Relaxed surfaces of Pd3Sn2 (Ibam)

Miller indices refer to the conventional cell with roughly a = 6.6 Å, b = 10.9 Å, c = 5.3 Å. A slab's termination, or an adsorbate's site, needn't be the most stable one. Unless it was free, the lattice is the bulk crystal's, which may come from another functional.

A (100) slab (36 Pd and 24 Sn atoms), relaxed in r2SCAN:
60
Lattice="5.286 0 0 0 21.455 0 0 0 24.1982" pbc="T T F"
Pd 1.321 0.004 7.22
Pd 3.964 0.004 7.22
Pd 2.643 17.013 8.249
Pd 0 4.427 8.343
Pd 2.643 6.398 8.343
Pd 0 15.033 8.251
Sn 0 1.778 8.707
Sn 2.643 14.336 8.723
Sn 0 17.711 8.691
Sn 2.643 19.658 8.664
Sn 2.643 3.735 8.782
Sn 0 7.093 8.818
Sn 0 12.428 8.798
Sn 2.643 9.001 8.865
Pd 2.643 1.116 9.43
Pd 0 9.741 9.406
Pd 2.643 11.71 9.392
Pd 0 20.311 9.418
Pd 1.321 16.037 10.502
Pd 3.965 16.037 10.502
Pd 1.321 5.4 10.612
Pd 3.965 5.4 10.612
Pd 0 1.057 11.287
Pd 2.643 20.356 11.256
Pd 2.643 9.705 11.426
Pd 0 11.784 11.385
Sn 2.643 1.743 11.994
Sn 0 9.013 12.035
Sn 2.643 12.484 11.989
Sn 0 19.682 11.972
Sn 0 3.621 12.205
Sn 2.643 7.137 12.227
Sn 0 14.335 12.209
Sn 2.643 17.806 12.163
Pd 2.643 15.035 12.813
Pd 0 17.114 12.772
Pd 2.643 4.307 12.912
Pd 0 6.463 12.942
Pd 1.322 21.419 13.586
Pd 3.964 21.419 13.586
Pd 1.322 10.782 13.696
Pd 3.964 10.782 13.696
Pd 0 4.248 14.768
Pd 2.643 6.508 14.78
Pd 0 15.109 14.806
Pd 2.643 17.078 14.792
Sn 0 17.818 15.333
Sn 0 1.629 15.416
Sn 2.643 14.39 15.4
Sn 2.643 19.725 15.381
Sn 2.643 3.585 15.492
Sn 0 7.161 15.534
Sn 2.643 9.108 15.507
Sn 0 12.483 15.475
Pd 2.643 0.937 15.855
Pd 0 9.805 15.949
Pd 2.643 11.785 15.947
Pd 0 20.421 15.855
Pd 1.321 5.36 16.978
Pd 3.964 5.36 16.978

A (100) slab with CO added as an adsorbate (1 C, 1 O, 36 Pd and 24 Sn atoms), relaxed in r2SCAN with the first 38 atoms held:
62
Lattice="5.286 0 0 0 21.455 0 0 0 24.1982" pbc="T T F"
Pd 1.321 0.004 5.97
Pd 3.964 0.004 5.97
Pd 0 15.033 7.001
Pd 2.643 17.013 6.999
Pd 0 4.427 7.093
Pd 2.643 6.398 7.093
Sn 0 17.711 7.441
Sn 2.643 19.658 7.414
Sn 0 1.778 7.457
Sn 2.643 3.735 7.532
Sn 0 12.428 7.548
Sn 2.643 14.336 7.473
Sn 0 7.093 7.568
Sn 2.643 9.001 7.615
Pd 2.643 11.71 8.142
Pd 2.643 1.116 8.18
Pd 0 9.741 8.156
Pd 0 20.311 8.168
Pd 1.321 16.037 9.252
Pd 3.965 16.037 9.252
Pd 1.321 5.4 9.362
Pd 3.965 5.4 9.362
Pd 0 1.057 10.037
Pd 2.643 20.356 10.006
Pd 0 11.784 10.135
Pd 2.643 9.705 10.176
Sn 2.643 1.743 10.744
Sn 2.643 12.484 10.739
Sn 0 19.682 10.722
Sn 0 9.013 10.785
Sn 2.643 17.806 10.913
Sn 0 3.621 10.955
Sn 2.643 7.137 10.977
Sn 0 14.335 10.959
Pd 0 17.114 11.522
Pd 2.643 15.035 11.563
Pd 2.643 4.307 11.662
Pd 0 6.463 11.692
Pd 1.318 21.425 12.345
Pd 3.962 21.422 12.345
Pd 1.319 10.783 12.447
Pd 3.964 10.781 12.447
Pd 2.635 6.476 13.517
Pd 2.632 17.063 13.545
Pd 5.279 4.28 13.555
Pd 5.283 15.087 13.562
Sn 2.64 14.359 14.14
Sn 5.275 17.807 14.085
Sn 2.636 19.705 14.135
Sn 5.281 1.631 14.207
Sn 2.637 3.523 14.187
Sn 2.639 9.086 14.214
Sn 5.278 7.104 14.308
Sn 5.283 12.455 14.262
Pd 2.639 0.894 14.637
Pd 5.28 20.418 14.608
Pd 5.283 9.755 14.688
Pd 2.641 11.756 14.705
Pd 1.306 5.248 15.833
Pd 3.962 5.254 15.837
C 2.629 5.777 17.243
O 2.636 6.225 18.311

A (100) slab with CO added as an adsorbate (1 C, 1 O, 36 Pd and 24 Sn atoms), relaxed in r2SCAN with the first 38 atoms held:
62
Lattice="5.286 0 0 0 21.455 0 0 0 24.1982" pbc="T T F"
Pd 1.321 0.004 5.97
Pd 3.964 0.004 5.97
Pd 0 15.033 7.001
Pd 2.643 17.013 6.999
Pd 0 4.427 7.093
Pd 2.643 6.398 7.093
Sn 0 17.711 7.441
Sn 2.643 19.658 7.414
Sn 0 1.778 7.457
Sn 2.643 3.735 7.532
Sn 0 12.428 7.548
Sn 2.643 14.336 7.473
Sn 0 7.093 7.568
Sn 2.643 9.001 7.615
Pd 2.643 11.71 8.142
Pd 2.643 1.116 8.18
Pd 0 9.741 8.156
Pd 0 20.311 8.168
Pd 1.321 16.037 9.252
Pd 3.965 16.037 9.252
Pd 1.321 5.4 9.362
Pd 3.965 5.4 9.362
Pd 0 1.057 10.037
Pd 2.643 20.356 10.006
Pd 0 11.784 10.135
Pd 2.643 9.705 10.176
Sn 2.643 1.743 10.744
Sn 2.643 12.484 10.739
Sn 0 19.682 10.722
Sn 0 9.013 10.785
Sn 2.643 17.806 10.913
Sn 0 3.621 10.955
Sn 2.643 7.137 10.977
Sn 0 14.335 10.959
Pd 0 17.114 11.522
Pd 2.643 15.035 11.563
Pd 2.643 4.307 11.662
Pd 0 6.463 11.692
Pd 1.341 21.422 12.34
Pd 3.985 21.428 12.337
Pd 1.313 10.767 12.449
Pd 3.955 10.779 12.45
Pd 0.117 4.295 13.544
Pd 2.663 17.081 13.545
Pd 2.605 6.462 13.552
Pd 5.282 15.104 13.56
Sn 2.639 14.381 14.148
Sn 0.019 17.826 14.081
Sn 0.06 1.655 14.18
Sn 2.778 3.593 14.231
Sn 5.277 12.477 14.242
Sn 2.666 19.73 14.151
Sn 5.217 7.159 14.272
Sn 2.62 9.085 14.275
Pd 2.694 0.946 14.603
Pd 0.021 20.439 14.599
Pd 5.268 9.798 14.703
Pd 2.633 11.768 14.694
Pd 1.368 5.384 15.829
Pd 4.008 5.352 15.797
C 1.375 5.335 17.718
O 1.355 5.302 18.859

A (100) slab (36 Pd and 24 Sn atoms), relaxed in HSE06+D4 with the first 38 atoms held:
60
Lattice="5.286 0 0 0 21.455 0 0 0 24.1982" pbc="T T F"
Pd 1.321 0.004 5.97
Pd 3.964 0.004 5.97
Pd 0 15.033 7.001
Pd 2.643 17.013 6.999
Pd 0 4.427 7.093
Pd 2.643 6.398 7.093
Sn 0 17.711 7.441
Sn 2.643 19.658 7.414
Sn 0 1.778 7.457
Sn 2.643 3.735 7.532
Sn 0 12.428 7.548
Sn 2.643 14.336 7.473
Sn 0 7.093 7.568
Sn 2.643 9.001 7.615
Pd 2.643 11.71 8.142
Pd 2.643 1.116 8.18
Pd 0 9.741 8.156
Pd 0 20.311 8.168
Pd 1.321 16.037 9.252
Pd 3.965 16.037 9.252
Pd 1.321 5.4 9.362
Pd 3.965 5.4 9.362
Pd 0 1.057 10.037
Pd 2.643 20.356 10.006
Pd 0 11.784 10.135
Pd 2.643 9.705 10.176
Sn 2.643 1.743 10.744
Sn 2.643 12.484 10.739
Sn 0 19.682 10.722
Sn 0 9.013 10.785
Sn 2.643 17.806 10.913
Sn 0 3.621 10.955
Sn 2.643 7.137 10.977
Sn 0 14.335 10.959
Pd 0 17.114 11.522
Pd 2.643 15.035 11.563
Pd 2.643 4.307 11.662
Pd 0 6.463 11.692
Pd 1.322 21.419 12.29
Pd 3.964 21.419 12.29
Pd 1.321 10.785 12.4
Pd 3.965 10.785 12.4
Pd 0 4.282 13.491
Pd 2.643 6.455 13.506
Pd 2.643 17.055 13.537
Pd 0 15.143 13.552
Sn 0 1.669 13.971
Sn 2.643 9.054 14.008
Sn 0 12.492 14.025
Sn 0 17.866 14.015
Sn 2.643 19.721 13.961
Sn 2.643 14.358 14.085
Sn 2.643 3.606 14.195
Sn 0 7.116 14.243
Pd 2.643 0.969 14.535
Pd 0 9.755 14.625
Pd 0 20.444 14.555
Pd 2.643 11.77 14.65
Pd 1.322 5.344 15.731
Pd 3.964 5.344 15.731

A (100) slab with CO added as an adsorbate (1 C, 1 O, 36 Pd and 24 Sn atoms), relaxed in HSE06+D4 with the first 38 atoms held:
62
Lattice="5.286 0 0 0 21.455 0 0 0 24.1982" pbc="T T F"
Pd 1.321 0.004 5.97
Pd 3.964 0.004 5.97
Pd 0 15.033 7.001
Pd 2.643 17.013 6.999
Pd 0 4.427 7.093
Pd 2.643 6.398 7.093
Sn 0 17.711 7.441
Sn 2.643 19.658 7.414
Sn 0 1.778 7.457
Sn 2.643 3.735 7.532
Sn 0 12.428 7.548
Sn 2.643 14.336 7.473
Sn 0 7.093 7.568
Sn 2.643 9.001 7.615
Pd 2.643 11.71 8.142
Pd 2.643 1.116 8.18
Pd 0 9.741 8.156
Pd 0 20.311 8.168
Pd 1.321 16.037 9.252
Pd 3.965 16.037 9.252
Pd 1.321 5.4 9.362
Pd 3.965 5.4 9.362
Pd 0 1.057 10.037
Pd 2.643 20.356 10.006
Pd 0 11.784 10.135
Pd 2.643 9.705 10.176
Sn 2.643 1.743 10.744
Sn 2.643 12.484 10.739
Sn 0 19.682 10.722
Sn 0 9.013 10.785
Sn 2.643 17.806 10.913
Sn 0 3.621 10.955
Sn 2.643 7.137 10.977
Sn 0 14.335 10.959
Pd 0 17.114 11.522
Pd 2.643 15.035 11.563
Pd 2.643 4.307 11.662
Pd 0 6.463 11.692
Pd 1.327 21.437 12.303
Pd 3.979 21.45 12.304
Pd 1.324 10.775 12.4
Pd 3.967 10.779 12.401
Pd 0.021 4.298 13.514
Pd 2.665 6.445 13.486
Pd 0.003 15.139 13.544
Pd 2.671 17.049 13.529
Sn 2.664 19.707 13.941
Sn 2.65 9.057 14.019
Sn 0.003 12.485 14.016
Sn 0.027 17.857 14.016
Sn 0.019 1.66 14.091
Sn 2.668 3.507 14.127
Sn 2.647 14.351 14.091
Sn 0.018 7.098 14.251
Pd 2.658 0.904 14.587
Pd 0.006 9.728 14.628
Pd 2.646 11.768 14.645
Pd 0.017 20.429 14.555
Pd 1.339 5.243 15.777
Pd 3.991 5.245 15.784
C 2.658 6.015 17.043
O 2.661 6.684 17.979
